Relaxed structures from a DFT study of P on Si's site next to a vacancy of C in SiC (F-43m)

They can include metastable forms and reference structures, such as a clean host or a free molecule. Learned potentials proposed many of the starting structures, and made any amorphous part.

A periodic cell (C127PSi127, net moment 1 μB), relaxed in DD-r2SCAN (15.3% exact exchange):
255
Lattice="-8.6887 8.6887 8.6887 8.6887 -8.6887 8.6887 8.6887 8.6887 -8.6887" pbc="T T T"
Si 6.524 8.685 -6.518
C 7.597 5.43 -5.42
C 11.945 5.429 -5.422
C 5.431 7.606 -5.429
C 9.775 7.6 -5.429
Si 8.682 4.345 -4.333
Si 6.513 6.519 -4.339
Si 4.342 8.695 -4.343
C 7.599 3.26 -3.252
C 11.949 3.256 -3.252
C 5.426 5.432 -3.256
C 9.772 5.433 -3.252
C 7.596 7.61 -3.254
C 5.419 9.79 -3.251
Si 8.692 2.176 -2.171
Si 2.173 4.343 -2.173
Si 6.512 4.346 -2.17
Si 10.861 4.345 -2.17
Si 4.342 6.519 -2.172
Si 8.683 6.522 -2.17
Si 6.505 8.701 -2.17
Si 4.323 10.885 -2.167
C 7.608 1.092 -1.09
C 1.091 3.252 -1.087
C 5.427 3.257 -1.086
C 9.776 3.26 -1.085
C 3.258 5.43 -1.087
C 7.599 5.433 -1.085
C 1.088 7.604 -1.087
C 5.426 7.608 -1.085
C 3.25 9.782 -1.084
C 5.329 12.044 -1.08
C 1.183 16.191 -1.08
Si 2.177 2.164 -0.002
Si 6.516 2.17 -0.004
Si 10.861 2.17 -0.002
Si 0.005 4.34 -0.002
Si 4.342 4.343 0
Si 8.686 4.345 -0.002
Si 2.175 6.518 -0.001
Si 6.513 6.52 0
Si 4.339 8.696 -0.001
Si 2.159 10.855 0.012
Si -0.006 13.021 0.012
Si 4.161 13.162 0.058
Si 2.301 15.022 0.057
C 1.097 1.072 1.084
C 5.432 1.076 1.078
C 9.773 1.084 1.083
C 14.125 1.083 1.086
C -1.08 3.252 1.084
C 3.258 3.254 1.085
C 7.6 3.257 1.083
C 11.949 3.257 1.083
C 1.091 5.429 1.082
C 5.428 5.431 1.085
C 9.773 5.433 1.083
C 3.259 7.605 1.086
C 7.599 7.609 1.086
C 1.079 9.768 1.093
C 5.419 9.787 1.086
C -1.094 11.94 1.093
C 3.224 11.928 1.122
C 1.067 14.085 1.122
C -1.074 16.28 1.086
Si 4.354 -2.162 2.194
Si 13.034 -2.171 2.173
Si 2.179 -0.013 2.168
Si 6.514 -0.002 2.174
Si 10.859 -0.002 2.169
Si 0.004 2.164 2.169
Si 4.343 2.165 2.169
Si 8.686 2.17 2.167
Si 13.035 2.173 2.171
Si -2.168 4.344 2.167
Si 2.172 4.342 2.172
Si 6.514 4.343 2.169
Si 10.86 4.344 2.165
Si 0.007 6.517 2.164
Si 4.345 6.518 2.173
Si 8.689 6.519 2.171
Si 2.173 8.688 2.175
Si 6.513 8.696 2.17
Si -0.003 10.859 2.178
Si 4.334 10.862 2.18
Si -2.173 13.035 2.175
Si 2.152 13.013 2.206
Si 0 15.195 2.179
C 9.773 3.257 3.248
C -1.079 5.433 3.246
C 7.598 -3.259 3.26
C 11.945 -3.257 3.257
C 5.436 -1.08 3.276
C 9.771 -1.087 3.254
C -1.088 1.088 3.26
C 3.257 1.082 3.26
C 7.601 1.086 3.256
C 11.946 1.086 3.254
C -3.258 3.268 3.261
C 1.083 3.256 3.258
C 5.429 3.255 3.254
C 3.258 5.429 3.257
C 7.602 5.43 3.253
C 1.089 7.601 3.256
C 5.433 7.604 3.259
C -1.087 9.775 3.257
C 3.257 9.77 3.269
C 1.073 11.935 3.285
C 5.427 11.948 3.26
Si 4.344 -4.345 4.35
Si 13.031 -4.343 4.344
Si 2.171 -2.172 4.35
Si 10.859 -2.171 4.343
Si -0.002 0.001 4.345
Si 8.687 -0.001 4.342
Si -2.179 2.178 4.347
Si 2.169 2.172 4.345
Si 6.515 2.171 4.342
Si 10.854 2.173 4.335
Si -0.006 4.348 4.343
Si 4.345 4.343 4.343
Si 8.689 4.338 4.335
Si -2.153 6.54 4.315
Si 2.173 6.515 4.344
Si 6.522 6.515 4.346
Si 0.008 8.693 4.339
Si 4.346 8.686 4.349
Si -2.169 10.869 4.339
Si 6.519 -2.173 4.352
Si 4.343 0.003 4.352
Si 2.172 10.855 4.356
C 5.433 -3.261 5.436
C 9.775 -3.259 5.43
C 3.254 -1.083 5.436
C 7.605 -1.086 5.434
C 11.945 -1.083 5.429
C 1.076 1.094 5.434
C 5.43 1.089 5.434
C 9.773 1.086 5.426
C -1.11 3.277 5.436
C 3.257 3.259 5.43
C 7.602 3.257 5.426
C 11.942 3.263 5.417
C 1.083 5.43 5.429
C 5.432 5.429 5.429
C 9.778 5.426 5.417
C -3.248 5.487 5.401
C -5.375 7.613 5.401
C -1.076 7.61 5.419
C 3.259 7.599 5.433
C 7.617 7.592 5.437
C -3.252 9.785 5.419
C 1.088 9.772 5.437
C 5.437 9.769 5.435
Si 6.522 -4.351 6.518
Si 4.343 -2.173 6.518
Si 8.691 -2.172 6.517
Si 2.165 0.006 6.518
Si 6.512 -0.003 6.517
Si 10.86 0.003 6.516
Si -0.017 2.186 6.518
Si 4.343 2.175 6.517
Si 8.676 2.16 6.513
Si 2.17 4.345 6.515
Si 6.519 4.344 6.516
Si 10.82 4.305 6.514
Si -2.205 4.373 6.523
P -4.328 6.533 6.483
Si -0.002 6.519 6.513
Si 4.346 6.514 6.517
Si 8.712 6.496 6.522
Si -6.488 8.657 6.523
Si -2.154 8.707 6.493
Si 2.173 8.685 6.519
Si 6.528 8.678 6.518
Si -4.342 10.86 6.513
Si 4.349 10.856 6.519
C -3.245 7.616 7.548
C 5.442 -5.442 7.604
C 3.258 -3.258 7.604
C 7.606 -3.261 7.602
C 1.074 -1.074 7.604
C 5.427 -1.088 7.602
C -1.12 1.12 7.605
C 3.255 1.09 7.602
C 7.594 1.078 7.601
C 9.744 3.228 7.611
C 1.079 3.264 7.602
C 5.431 3.261 7.602
C -1.095 5.438 7.599
C 3.257 5.431 7.602
C 7.609 5.423 7.604
C 1.084 7.6 7.603
C 5.435 7.599 7.604
C -5.423 9.766 7.599
C 3.26 9.771 7.604
Si 6.535 -6.534 8.688
Si 4.349 -4.349 8.686
Si 2.167 -2.167 8.686
Si 6.518 -2.174 8.685
Si -0.018 0.019 8.688
Si 4.342 0.002 8.685
Si 8.687 -0.002 8.686
Si -2.225 2.224 8.691
Si 2.167 2.177 8.686
Si 6.514 2.172 8.686
Si -0.009 4.35 8.687
Si 4.345 4.347 8.687
Si -2.185 6.516 8.681
Si 2.171 6.515 8.688
Si 6.523 6.512 8.688
Si -8.637 8.636 8.69
Si -4.345 8.676 8.681
Si -0.002 8.689 8.685
Si 4.348 8.685 8.689
C 5.433 -3.26 9.77
C 3.256 -1.083 9.77
C 7.605 -1.088 9.769
C 1.079 1.093 9.772
C 5.428 1.089 9.769
C -1.1 3.27 9.772
C 3.256 3.263 9.77
C 1.081 5.431 9.774
C 5.432 5.432 9.775
C -3.269 5.453 9.782
C -5.409 7.592 9.782
C -1.097 7.605 9.767
C 3.258 7.601 9.774
Si 6.522 0.006 10.847
Si 4.347 -2.169 10.85
Si 2.171 0.005 10.855
Si -0.009 2.176 10.858
Si 4.344 2.179 10.853
Si 2.169 4.345 10.86
Si -2.185 4.351 10.857
Si -0.008 6.516 10.858
C 3.26 -3.256 11.938
C 1.095 -1.086 11.949
C 5.439 -1.077 11.925
C -1.085 1.085 11.949
C 3.26 1.094 11.934
C 1.083 3.255 11.947
C 5.428 3.262 11.945
Si 4.338 -4.332 13.029
Si 2.184 -2.178 13.029
Si 0.005 -0.006 13.036
Si 4.367 0.02 13.004
Si -2.171 2.171 13.034
Si 2.175 2.167 13.032
Si -0.001 4.342 13.033
C 1.104 1.063 14.124
C -1.079 3.248 14.122
C 3.258 3.256 14.118
Si 0.014 2.156 15.206
C -1.053 1.053 16.294

A periodic cell (C127PSi127, charge +1), relaxed in r2SCAN:
255
Lattice="-8.7134 8.7134 8.7134 8.7134 -8.7134 8.7134 8.7134 8.7134 -8.7134" pbc="T T T"
Si 8.698 6.534 -6.52
Si 6.534 8.716 -6.533
C 7.616 5.445 -5.438
C 5.444 7.628 -5.444
C 9.802 7.62 -5.449
Si 13.069 4.355 -4.352
Si 6.529 6.538 -4.351
Si 10.89 6.535 -4.352
Si 4.355 8.715 -4.353
Si 8.71 4.359 -4.349
C 7.626 3.273 -3.265
C 11.983 3.267 -3.265
C 5.443 5.447 -3.265
C 9.802 5.448 -3.265
C 7.622 7.628 -3.266
C 5.441 9.808 -3.263
C 3.276 12.021 -3.222
Si 4.362 2.184 -2.184
Si 8.722 2.188 -2.179
Si 13.072 2.177 -2.176
Si 6.535 4.36 -2.177
Si 10.894 4.359 -2.176
Si 4.356 6.535 -2.177
Si 8.712 6.538 -2.176
Si 2.176 8.709 -2.178
Si 6.531 8.715 -2.177
Si 4.35 10.888 -2.172
Si 2.143 13.036 -2.102
C 7.636 1.102 -1.092
C 11.982 1.09 -1.087
C 1.091 3.265 -1.091
C 5.447 3.268 -1.088
C 9.807 3.273 -1.087
C 3.268 5.445 -1.09
C 7.625 5.447 -1.087
C 5.446 7.625 -1.087
C 3.263 9.802 -1.085
C 1.06 11.952 -1.06
C 5.4 12.021 -1.098
C 1.128 16.292 -1.098
Si 8.714 0.004 -0.004
Si 13.07 0.003 0.003
Si 2.182 2.178 -0.004
Si 6.538 2.179 -0.004
Si 10.893 2.181 0.001
Si 0.002 4.356 -0.002
Si 4.359 4.357 0.001
Si 8.715 4.359 0.001
Si 2.18 6.533 -0.002
Si 6.537 6.535 0.003
Si 4.356 8.709 0.002
Si 2.162 10.863 0.017
Si 4.28 13.036 0.035
Si 2.144 15.172 0.034
C 11.98 -1.084 1.094
C 1.095 1.082 1.083
C 5.444 1.076 1.076
C 9.802 1.092 1.092
C 14.16 1.093 1.094
C -1.087 3.265 1.089
C 3.269 3.265 1.087
C 7.626 3.268 1.092
C 11.982 3.27 1.092
C 1.094 5.444 1.084
C 5.451 5.445 1.094
C 9.805 5.448 1.092
C 3.269 7.622 1.089
C 7.627 7.625 1.094
C 1.08 9.789 1.098
C 5.441 9.806 1.089
C 3.239 11.952 1.118
C 1.06 14.131 1.118
C -1.086 16.334 1.089
Si 13.068 -2.176 2.18
Si 2.172 -0.014 2.165
Si 6.531 -0.003 2.174
Si 10.889 0.006 2.183
Si 0 2.177 2.178
Si 4.357 2.172 2.17
Si 8.714 2.179 2.18
Si 13.07 2.187 2.185
Si -2.175 4.361 2.178
Si 2.18 4.356 2.176
Si 6.541 4.355 2.183
Si 10.895 4.361 2.179
Si 0.009 6.536 2.169
Si 4.359 6.533 2.18
Si 8.721 6.536 2.185
Si 2.18 8.706 2.182
Si 6.537 8.713 2.181
Si -0.005 10.888 2.183
Si 4.356 10.877 2.194
Si 2.162 13.054 2.207
C 11.978 -3.266 3.267
C 5.441 -1.093 3.262
C 9.797 -1.088 3.264
C -1.091 1.092 3.269
C 3.267 1.075 3.253
C 7.622 1.088 3.265
C 11.981 1.104 3.282
C -3.27 3.281 3.281
C 1.089 3.265 3.265
C 5.446 3.263 3.264
C 9.808 3.274 3.275
C -1.077 5.449 3.255
C 3.269 5.444 3.267
C 7.638 5.446 3.282
C 1.094 7.622 3.266
C 5.449 7.623 3.269
C -1.088 9.804 3.266
C 3.266 9.795 3.276
C 1.08 11.972 3.282
C 5.441 11.981 3.264
C 3.263 14.155 3.269
Si -2.148 6.564 4.326
Si 0.012 8.721 4.35
Si -2.172 10.905 4.35
Si 13.068 -4.354 4.356
Si 6.531 -2.18 4.355
Si 10.888 -2.178 4.354
Si -0.002 0.002 4.358
Si 4.355 -0.003 4.355
Si 8.711 -0.001 4.355
Si -2.182 2.183 4.36
Si 2.176 2.174 4.351
Si 6.534 2.176 4.355
Si 10.885 2.192 4.371
Si -4.354 4.381 4.364
Si 0.001 4.361 4.353
Si 4.356 4.354 4.354
Si 8.726 4.351 4.371
Si 2.181 6.534 4.356
Si 6.537 6.534 4.36
Si 4.359 8.708 4.362
Si 2.18 10.888 4.364
C 11.98 -5.445 5.445
C 5.446 -3.269 5.446
C 9.798 -3.268 5.441
C 3.265 -1.088 5.446
C 7.622 -1.09 5.443
C 11.979 -1.089 5.445
C 1.084 1.093 5.445
C 5.444 1.088 5.443
C -1.103 3.281 5.448
C 3.266 3.263 5.441
C 1.09 5.445 5.445
C 5.446 5.444 5.445
C -3.241 5.506 5.419
C -1.072 7.636 5.434
C 3.268 7.622 5.448
C -5.387 7.652 5.419
C -3.256 9.82 5.434
C 1.094 9.805 5.449
C 5.449 9.801 5.447
C 9.802 1.093 5.45
C 7.627 3.268 5.45
C 9.842 5.455 5.491
C 7.629 7.62 5.45
Si 6.537 -4.36 6.535
Si 10.891 -4.356 6.532
Si 4.356 -2.179 6.536
Si 8.712 -2.18 6.533
Si 2.175 0.003 6.535
Si 6.529 -0.005 6.533
Si -0.006 2.187 6.534
Si 4.354 2.177 6.533
Si 8.698 2.163 6.536
Si -2.186 4.381 6.532
Si 2.178 4.356 6.532
Si 6.53 4.355 6.536
Si 0.005 6.541 6.529
Si 4.356 6.534 6.536
Si 8.709 6.529 6.541
P -4.317 6.575 6.495
Si -6.511 8.706 6.532
Si -2.148 8.744 6.506
Si 2.181 8.714 6.537
Si 6.537 8.71 6.537
C 5.451 -5.45 7.625
C 3.268 -3.266 7.625
C 7.625 -3.27 7.623
C 1.084 -1.084 7.625
C 5.443 -1.091 7.623
C 9.802 -1.091 7.622
C -1.104 1.104 7.624
C 3.265 1.09 7.623
C 7.616 1.081 7.625
C 1.086 3.27 7.623
C 5.443 3.267 7.622
C 3.266 5.447 7.623
C 7.623 5.442 7.629
C -1.092 5.452 7.619
C 1.09 7.626 7.625
C 5.446 7.625 7.626
C -3.241 7.652 7.565
C -5.441 9.8 7.619
Si 6.541 -6.54 8.715
Si 4.359 -4.357 8.713
Si 2.177 -2.176 8.713
Si 6.535 -2.18 8.711
Si -0.005 0.006 8.715
Si 4.355 0.001 8.711
Si 8.71 -0.008 8.711
Si -2.193 2.192 8.719
Si 2.177 2.181 8.712
Si 6.527 2.175 8.711
Si 8.684 4.34 8.73
Si -0.001 4.361 8.71
Si 4.354 4.359 8.711
Si -2.186 6.538 8.689
Si 2.178 6.538 8.714
Si 6.53 6.535 8.715
Si -8.7 8.699 8.719
Si -4.354 8.706 8.689
C 5.447 -3.268 9.802
C 3.267 -1.088 9.802
C 7.626 -1.092 9.798
C 1.086 1.092 9.803
C 5.443 1.091 9.798
C -1.097 3.274 9.797
C 3.265 3.273 9.797
C 7.61 3.259 9.811
C 1.086 5.448 9.8
C 5.443 5.448 9.803
C -3.313 5.455 9.763
C -5.437 7.579 9.763
C -1.103 7.623 9.79
Si 4.362 -2.172 10.886
Si 2.182 0.004 10.891
Si 6.542 0.007 10.879
Si -0.002 2.179 10.891
Si 4.357 2.188 10.883
Si -2.193 4.351 10.878
Si 2.177 4.359 10.89
Si 6.527 4.359 10.895
Si -4.363 6.529 10.896
Si -0.006 6.536 10.884
C 3.273 -3.262 11.984
C 1.102 -1.091 11.994
C 5.457 -1.077 11.964
C -1.087 1.088 11.983
C 3.27 1.102 11.969
C 1.086 3.268 11.979
C 5.443 3.273 11.979
C -1.104 5.446 11.967
Si 4.385 0.031 13.04
Si 2.203 -2.175 13.078
Si 0.004 -0.003 13.073
Si -2.177 2.176 13.071
Si 2.182 2.179 13.067
Si -0.005 4.355 13.064
C 1.102 1.076 14.161
C -1.086 3.263 14.158
Si 0.008 2.172 15.248
C -1.075 1.075 16.337

A periodic cell (C127PSi127, net moment 1 μB), relaxed in r2SCAN:
255
Lattice="-8.7134 8.7134 8.7134 8.7134 -8.7134 8.7134 8.7134 8.7134 -8.7134" pbc="T T T"
Si 6.542 8.71 -6.537
C 7.619 5.446 -5.435
C 11.979 5.444 -5.438
C 5.447 7.627 -5.445
C 9.803 7.622 -5.444
Si 6.531 6.538 -4.352
Si 4.354 8.719 -4.355
Si 8.707 4.357 -4.346
C 7.621 3.27 -3.262
C 11.983 3.265 -3.261
C 5.442 5.447 -3.265
C 9.8 5.449 -3.261
C 7.618 7.632 -3.263
C 5.435 9.817 -3.261
Si 8.717 2.182 -2.178
Si 2.179 4.355 -2.179
Si 6.531 4.358 -2.176
Si 10.892 4.358 -2.176
Si 4.354 6.538 -2.178
Si 8.708 6.54 -2.176
Si 6.524 8.725 -2.177
Si 4.336 10.915 -2.173
C 7.63 1.095 -1.093
C 1.094 3.261 -1.09
C 5.443 3.266 -1.089
C 9.804 3.27 -1.088
C 3.267 5.446 -1.09
C 7.62 5.448 -1.088
C 1.091 7.625 -1.09
C 5.441 7.629 -1.088
C 3.26 9.81 -1.087
C 5.348 12.075 -1.084
C 1.183 16.24 -1.084
Si 2.183 2.17 -0.002
Si 6.535 2.177 -0.004
Si 10.892 2.177 -0.001
Si 0.005 4.353 -0.002
Si 4.355 4.356 0
Si 8.711 4.358 -0.001
Si 2.181 6.536 -0.001
Si 6.531 6.539 0
Si 4.351 8.72 -0.001
Si 2.165 10.885 0.012
Si -0.007 13.057 0.012
Si 4.176 13.194 0.056
Si 2.302 15.067 0.055
C 1.1 1.076 1.087
C 5.447 1.079 1.081
C 9.801 1.087 1.086
C 14.165 1.086 1.09
C -1.083 3.261 1.087
C 3.267 3.263 1.088
C 7.622 3.267 1.086
C 11.983 3.266 1.087
C 1.094 5.444 1.085
C 5.444 5.446 1.088
C 9.801 5.448 1.087
C 3.268 7.626 1.089
C 7.621 7.63 1.09
C 1.082 9.795 1.096
C 5.435 9.815 1.089
C -1.097 11.974 1.096
C 3.234 11.961 1.125
C 1.069 14.126 1.124
C -1.078 16.327 1.089
Si 4.366 -2.169 2.199
Si 13.071 -2.177 2.179
Si 2.184 -0.013 2.174
Si 6.533 -0.002 2.18
Si 10.89 -0.001 2.175
Si 0.003 2.17 2.175
Si 4.355 2.171 2.175
Si 8.711 2.176 2.173
Si 13.072 2.179 2.177
Si -2.174 4.357 2.173
Si 2.178 4.354 2.178
Si 6.533 4.356 2.175
Si 10.891 4.357 2.171
Si 0.007 6.536 2.17
Si 4.357 6.536 2.179
Si 8.714 6.537 2.177
Si 2.179 8.713 2.181
Si 6.531 8.721 2.177
Si -0.003 10.89 2.184
Si 4.346 10.892 2.186
Si -2.179 13.072 2.181
Si 2.158 13.05 2.211
Si 0 15.239 2.186
C 7.62 -3.268 3.269
C 11.979 -3.267 3.267
C 5.451 -1.083 3.285
C 9.798 -1.09 3.263
C -1.091 1.091 3.269
C 3.267 1.085 3.269
C 7.623 1.089 3.266
C 11.98 1.09 3.263
C -3.268 3.277 3.27
C 1.086 3.265 3.267
C 5.445 3.264 3.263
C 9.801 3.266 3.258
C -1.082 5.448 3.255
C 3.268 5.445 3.267
C 7.624 5.445 3.263
C 1.092 7.623 3.266
C 5.448 7.626 3.269
C -1.09 9.803 3.267
C 3.267 9.798 3.278
C 1.077 11.969 3.294
C 5.443 11.982 3.269
Si 10.885 2.18 4.349
Si 8.714 4.351 4.349
Si -2.159 6.559 4.328
Si 4.356 -4.358 4.362
Si 13.068 -4.356 4.357
Si 2.177 -2.178 4.362
Si 6.537 -2.179 4.364
Si 10.89 -2.178 4.355
Si -0.002 0.001 4.358
Si 4.356 0.003 4.364
Si 8.712 -0.001 4.355
Si -2.185 2.184 4.36
Si 2.175 2.178 4.357
Si 6.533 2.177 4.355
Si -0.006 4.36 4.355
Si 4.357 4.355 4.355
Si 2.179 6.534 4.357
Si 6.54 6.533 4.358
Si 0.008 8.718 4.352
Si 4.359 8.71 4.362
Si -2.175 10.9 4.352
Si 2.178 10.886 4.368
C 9.803 -3.269 5.445
C 7.627 -1.089 5.449
C 11.979 -1.087 5.445
C 1.079 1.097 5.449
C 5.445 1.092 5.449
C 9.801 1.09 5.442
C 3.266 3.268 5.445
C 7.624 3.267 5.442
C 11.976 3.273 5.434
C 1.087 5.446 5.445
C 5.448 5.445 5.445
C 9.807 5.442 5.434
C -3.256 5.501 5.416
C -5.391 7.636 5.416
C -1.079 7.631 5.434
C 3.268 7.621 5.448
C -3.261 9.813 5.434
C 5.453 9.797 5.45
C 5.448 -3.271 5.451
C 3.264 -1.086 5.451
C -1.112 3.286 5.451
C 7.638 7.614 5.452
C 1.091 9.8 5.452
Si 6.541 -4.363 6.536
Si 4.355 -2.179 6.536
Si 8.716 -2.179 6.536
Si 2.172 0.006 6.536
Si 6.531 -0.003 6.535
Si 10.891 0.003 6.534
Si -0.016 2.192 6.536
Si 4.356 2.181 6.536
Si 8.701 2.167 6.532
Si 10.854 4.32 6.537
Si -2.21 4.385 6.542
Si 2.176 4.358 6.534
Si 6.538 4.356 6.534
Si -0.002 6.538 6.531
Si 4.359 6.533 6.536
Si 8.736 6.515 6.54
P -4.342 6.55 6.503
Si -6.507 8.683 6.542
Si -2.16 8.732 6.512
Si 2.179 8.71 6.538
Si 6.546 8.703 6.537
Si -4.355 10.891 6.531
Si 4.361 10.887 6.537
C 5.457 -5.457 7.626
C 3.267 -3.268 7.625
C 7.628 -3.271 7.624
C 1.077 -1.078 7.626
C 5.443 -1.092 7.624
C -1.122 1.122 7.627
C 3.264 1.093 7.624
C 7.615 1.081 7.623
C 9.772 3.237 7.634
C 1.082 3.273 7.623
C 5.446 3.27 7.623
C 3.267 5.446 7.623
C 7.631 5.439 7.626
C -1.098 5.454 7.621
C -3.253 7.639 7.571
C 1.087 7.622 7.624
C 5.45 7.62 7.625
C -5.439 9.794 7.621
C 3.269 9.799 7.626
Si 6.553 -6.552 8.713
Si 4.361 -4.361 8.711
Si 2.173 -2.173 8.711
Si 6.537 -2.18 8.71
Si -0.018 0.018 8.713
Si 4.355 0.002 8.71
Si 8.712 -0.002 8.711
Si -2.23 2.228 8.716
Si 2.174 2.184 8.711
Si 6.533 2.178 8.711
Si -0.008 4.362 8.711
Si 4.357 4.36 8.712
Si -2.191 6.535 8.706
Si 2.177 6.534 8.713
Si 6.541 6.53 8.713
Si -8.664 8.663 8.716
Si -4.357 8.702 8.706
Si -0.002 8.714 8.71
Si 4.36 8.71 8.714
C 5.448 -3.27 9.798
C 3.265 -1.086 9.798
C 7.626 -1.091 9.797
C 1.083 1.096 9.8
C 5.444 1.092 9.797
C -1.103 3.279 9.8
C 3.265 3.273 9.798
C 1.084 5.446 9.802
C 5.447 5.447 9.803
C -3.279 5.468 9.809
C -5.425 7.613 9.809
C -1.1 7.626 9.794
C 3.267 7.623 9.801
Si 4.36 -2.175 10.882
Si 2.178 0.005 10.886
Si 6.541 0.006 10.878
Si -0.009 2.182 10.889
Si 4.357 2.186 10.884
Si -2.191 4.363 10.887
Si 2.175 4.357 10.891
Si -0.008 6.534 10.889
C 3.27 -3.265 11.972
C 1.098 -1.089 11.984
C 5.455 -1.08 11.96
C -1.088 1.088 11.983
C 3.269 1.097 11.968
C 1.086 3.265 11.981
C 5.444 3.271 11.979
Si 4.38 0.02 13.041
Si 4.35 -4.345 13.066
Si 2.19 -2.184 13.066
Si 0.005 -0.006 13.073
Si -2.178 2.177 13.071
Si 2.181 2.173 13.069
Si -0.001 4.354 13.07
C 1.107 1.067 14.164
C -1.082 3.258 14.162
C 3.267 3.266 14.158
Si 0.013 2.163 15.25
C -1.057 1.057 16.34
